Relaxed surfaces of S5C3Sc8 (R-3m)

Miller indices refer to the conventional cell with roughly a = 7.0 Å, c = 17.8 Å. A slab's termination, or an adsorbate's site, needn't be the most stable one. Unless it was free, the lattice is the bulk crystal's, which may come from another functional.

A (01-12) slab (9 C, 15 S and 24 Sc atoms), relaxed in r2SCAN with the first 16 atoms held:
48
Lattice="7.0362 0 0 0 7.1735 0 0 0 27.7589" pbc="T T F"
Sc 3.518 0.148 12.472
Sc 0 0.095 12.601
S 1.759 2.133 12.604
S 5.277 2.133 12.604
Sc 3.518 4.171 12.607
C 1.759 5.72 12.604
C 5.277 5.72 12.604
Sc 0 4.119 12.736
Sc 1.641 5.659 14.944
Sc 5.395 5.659 14.944
S 0 0.408 15.115
S 3.518 0.408 15.115
C 0 3.995 15.115
S 3.518 3.995 15.115
Sc 1.641 2.33 15.287
Sc 5.395 2.33 15.287
S 1.757 5.607 7.41
S 5.279 5.607 7.41
Sc 0 0.514 7.565
Sc 3.518 3.502 7.557
C 1.743 2.026 7.737
C 5.293 2.026 7.737
Sc 0 3.573 7.657
Sc 3.518 0.375 7.833
Sc 1.875 1.939 9.97
Sc 5.162 1.939 9.97
S 0 0.256 10.059
C 3.518 0.261 10.093
S 0 3.884 10.121
S 3.518 3.875 10.052
Sc 1.879 5.782 10.272
Sc 5.157 5.782 10.272
Sc 0 3.848 17.509
Sc 0 0.717 17.645
C 1.748 2.274 17.639
C 5.288 2.274 17.639
Sc 3.518 3.819 17.642
S 1.752 5.844 17.594
S 5.284 5.844 17.594
Sc 3.518 0.69 17.691
C 3.518 0.469 19.945
Sc 1.865 2.195 19.857
Sc 5.171 2.195 19.857
Sc 1.926 6.072 20.044
Sc 5.11 6.072 20.044
S 0 4.112 20.26
S 0 0.529 20.387
S 3.518 4.095 20.376
